Relaxed crystal structures

Ta2O5 (Pmmn), relaxed in r2SCAN:
{"group": "Pmmn", "origin": 2, "cell": {"a": 3.837, "b": 13.004, "c": 3.876}, "sites": [["Ta", "4e", 0.25, 0.1041, 0.0299], ["O", "2a", 0.25, 0.25, 0.0062], ["O", "4e", 0.25, 0.1008, 0.5095], ["O", "4e", 0.25, 0.5649, 0.9973]]}

ScO2 (C2/m), relaxed in r2SCAN:
{"group": "C2/m", "cell": {"a": 6.569, "b": 3.368, "c": 5.746, "beta": 95.8}, "sites": [["Sc", "4i", 0.1784, 0, 0.2254], ["O", "4i", 0.1426, 0, 0.8536], ["O", "4i", 0.4012, 0, 0.5452]]}

Sc2O2S (P63/mmc), relaxed in r2SCAN:
{"group": "P6_3/mmc", "cell": {"a": 3.528, "c": 12.543}, "sites": [["Sc", "4f", "1/3", "2/3", 0.1065], ["O", "4f", "1/3", "2/3", 0.5652], ["S", "2b", 0, 0, 0.25]]}

Ta3O8 (Pmma), relaxed in r2SCAN:
{"group": "Pmma", "cell": {"a": 16.848, "b": 3.886, "c": 9.03}, "sites": [["Ta", "2e", 0.25, 0, 0.0584], ["Ta", "2e", 0.25, 0, 0.6915], ["Ta", "4i", 0.0596, 0, 0.8142], ["Ta", "4i", 0.1296, 0, 0.4011], ["O", "2a", 0, 0, 0], ["O", "2e", 0.25, 0, 0.4636], ["O", "2f", 0.25, 0.5, 0.0495], ["O", "2f", 0.25, 0.5, 0.6974], ["O", "4i", 0.0218, 0, 0.3338], ["O", "4i", 0.132, 0, 0.6254], ["O", "4i", 0.1673, 0, 0.2011], ["O", "4i", 0.175, 0, 0.88], ["O", "4j", 0.0613, 0.5, 0.8258], ["O", "4j", 0.129, 0.5, 0.4125]]}

Ta7(P2O7)8 (P-1), relaxed in r2SCAN:
{"group": "P-1", "cell": {"a": 11.52, "b": 11.543, "c": 11.583, "alpha": 60.27, "beta": 60.41, "gamma": 60.35}, "sites": [["Ta", "1a", 0, 0, 0], ["Ta", "1b", 0, 0, 0.5], ["Ta", "1c", 0, 0.5, 0], ["Ta", "1d", 0.5, 0, 0], ["Ta", "1e", 0.5, 0.5, 0], ["Ta", "1f", 0.5, 0, 0.5], ["Ta", "1g", 0, 0.5, 0.5], ["P", "2i", 0.0886, 0.2924, 0.8149], ["P", "2i", 0.1875, 0.92, 0.7021], ["P", "2i", 0.2005, 0.7114, 0.3778], ["P", "2i", 0.2046, 0.1974, 0.1936], ["P", "2i", 0.2968, 0.6085, 0.8033], ["P", "2i", 0.3004, 0.817, 0.0649], ["P", "2i", 0.3105, 0.3039, 0.3026], ["P", "2i", 0.3997, 0.1943, 0.7013], ["O", "2i", 0.0021, 0.8017, 0.0725], ["O", "2i", 0.046, 0.3784, 0.6851], ["O", "2i", 0.0706, 0.005, 0.7978], ["O", "2i", 0.0821, 0.3856, 0.8782], ["O", "2i", 0.0973, 0.8382, 0.4345], ["O", "2i", 0.1036, 0.3388, 0.1327], ["O", "2i", 0.1158, 0.6095, 0.4449], ["O", "2i", 0.1301, 0.105, 0.3291], ["O", "2i", 0.1321, 0.9139, 0.6115], ["O", "2i", 0.1578, 0.5699, 0.8946], ["O", "2i", 0.1666, 0.359, 0.3985], ["O", "2i", 0.1947, 0.7811, 0.2171], ["O", "2i", 0.2091, 0.9286, 0.9739], ["O", "2i", 0.2412, 0.1825, 0.7842], ["O", "2i", 0.2448, 0.7681, 0.8036], ["O", "2i", 0.305, 0.2274, 0.2243], ["O", "2i", 0.306, 0.1229, 0.0862], ["O", "2i", 0.3097, 0.9801, 0.6107], ["O", "2i", 0.3451, 0.6549, 0.3747], ["O", "2i", 0.3654, 0.6012, 0.6627], ["O", "2i", 0.3707, 0.42, 0.1861], ["O", "2i", 0.3824, 0.6858, 0.0203], ["O", "2i", 0.3832, 0.5259, 0.9066], ["O", "2i", 0.3937, 0.3397, 0.6216], ["O", "2i", 0.4074, 0.867, 0.0507], ["O", "2i", 0.4166, 0.1909, 0.3778], ["O", "2i", 0.4645, 0.1072, 0.8225], ["O", "2i", 0.471, 0.0877, 0.6213]]}

TaO(PO4) (Pnma), relaxed in r2SCAN:
{"group": "Pnma", "cell": {"a": 11.329, "b": 5.366, "c": 6.721}, "sites": [["Ta", "4c", 0.0625, 0.25, 0.1684], ["P", "4c", 0.346, 0.25, 0.9724], ["O", "4a", 0, 0, 0], ["O", "4c", 0.215, 0.25, 0.0295], ["O", "4c", 0.4186, 0.25, 0.1647], ["O", "8d", 0.1278, 0.5155, 0.3533]]}

ScP3O9 (Cc), relaxed in r2SCAN:
{"group": "Cc", "cell": {"a": 13.586, "b": 19.591, "c": 9.725, "beta": 127.08}, "sites": [["Sc", "4a", 0, 0.0776, 0], ["Sc", "4a", 0.0018, 0.4105, 0.0005], ["Sc", "4a", 0.4828, 0.2566, 0.9633], ["P", "4a", 0.1369, 0.1952, 0.3073], ["P", "4a", 0.1372, 0.1364, 0.8193], ["P", "4a", 0.1474, 0.4715, 0.8343], ["P", "4a", 0.2252, 0.3585, 0.7035], ["P", "4a", 0.2547, 0.3102, 0.2576], ["P", "4a", 0.2642, 0.0246, 0.776], ["P", "4a", 0.3432, 0.1371, 0.6508], ["P", "4a", 0.349, 0.1998, 0.1482], ["P", "4a", 0.3552, 0.469, 0.6674], ["O", "4a", 0.0312, 0.2185, 0.3036], ["O", "4a", 0.0449, 0.1048, 0.8358], ["O", "4a", 0.0551, 0.4612, 0.8678], ["O", "4a", 0.0905, 0.1692, 0.6523], ["O", "4a", 0.1068, 0.161, 0.1493], ["O", "4a", 0.1253, 0.4724, 0.2157], ["O", "4a", 0.1305, 0.3108, 0.57], ["O", "4a", 0.1342, 0.3329, 0.0977], ["O", "4a", 0.1459, 0.0072, 0.133], ["O", "4a", 0.1607, 0.4009, 0.7679], ["O", "4a", 0.2161, 0.1443, 0.4644], ["O", "4a", 0.2159, 0.1906, 0.9692], ["O", "4a", 0.2326, 0.2558, 0.3594], ["O", "4a", 0.2414, 0.0819, 0.8702], ["O", "4a", 0.2517, 0.4121, 0.6056], ["O", "4a", 0.281, 0.4775, 0.0143], ["O", "4a", 0.3237, 0.0637, 0.6995], ["O", "4a", 0.3301, 0.2707, 0.2066], ["O", "4a", 0.3407, 0.3626, 0.3836], ["O", "4a", 0.3435, 0.3301, 0.8555], ["O", "4a", 0.3534, 0.1892, 0.7702], ["O", "4a", 0.3619, 0.02, 0.4164], ["O", "4a", 0.3753, 0.1457, 0.2737], ["O", "4a", 0.3881, 0.4996, 0.3296], ["O", "4a", 0.4423, 0.2114, 0.1171], ["O", "4a", 0.4462, 0.1334, 0.6371], ["O", "4a", 0.4595, 0.4425, 0.6715]]}
